Orthorhombic Rb4I3BrF4 from first principles

Rb4I3BrF4 was derived from CsIF (I4/mmm; itself a constructed crystal) by replacing Cs by Rb, then replacing 25% of the I by Br in an ordered pattern.

Method
Structure relaxed by HSE06 in the program VASP. Relaxed separately: r2SCAN (VASP) and the machine-learned potential SevenNet-l3i5.

Computing times, on virtual CPUs of a shared Intel Xeon server
Method | k-points | One run
HSE06 (VASP) | 2×2×2 | 5.4 min on 6 CPUs
r2SCAN (VASP) | 4×4×4 | 4.4 min on 6 CPUs
r2SCAN-L (VASP) | 4×4×4 | 4.3 min on 4 CPUs
HSEsol (VASP) | 2×3×2 | 2.5 min on 12 CPUs
SevenNet-l3i5 | n/a | under 1 s on 1 CPU
One run is the wall time to compute the 12-atom cell from scratch, at fixed geometry with those k-points, plus any analysis of its bands, orbitals and charges, which differs between methods. Semilocal runs correct the energies, forces and stresses of HSE06 (VASP) for a coarse k-mesh, and a single run's time leaves them out.

Spin-orbit coupling is left out of the properties listed below, though the crystal holds I. The formation energy's elemental references include the Br2 molecule and the I2 molecule. The HSE06 k-mesh is coarse, which can put its gap about 0.1 eV off.

Structure
The crystal is orthorhombic (Amm2). Its primitive cell in extended XYZ format, in Å:
12
Lattice="4.1777 4.1777 0 4.1882 -4.1882 0 2.0889 2.0889 -10.4856" pbc="T T T"
F 2.089 2.089 -4.088
F 6.272 2.084 -3.995
F 4.183 -0.005 -6.529
F 4.178 4.178 -6.689
Br 2.089 2.089 -1.137
I 6.272 2.084 -1.355
I 4.183 -0.005 -9.133
I 4.178 4.178 -9.092
Rb 2.089 2.089 -6.732
Rb 6.272 2.084 -6.715
Rb 4.183 -0.005 -3.728
Rb 4.178 4.178 -3.722

Stability
At 0 K, SevenNet-l3i5 finds no imaginary vibration in a supercell of 48 atoms. Its HSE06 energy of mixing from RbIF and RbBrF in the I4/mmm structure is −9 meV/atom.

Properties
Property | HSE06 | r2SCAN | SevenNet-l3i5
Band gap (eV) | 2.80 | 1.88 | n/a
Formation energy (eV/atom) | −1.873 | −2.015 | −1.894
Volume per atom (Å³) | 30.58 | 29.54 | 30.74
Bulk modulus (GPa) | n/a | n/a | 17

In HSE06 the gap is indirect; the valence edge is mainly I p.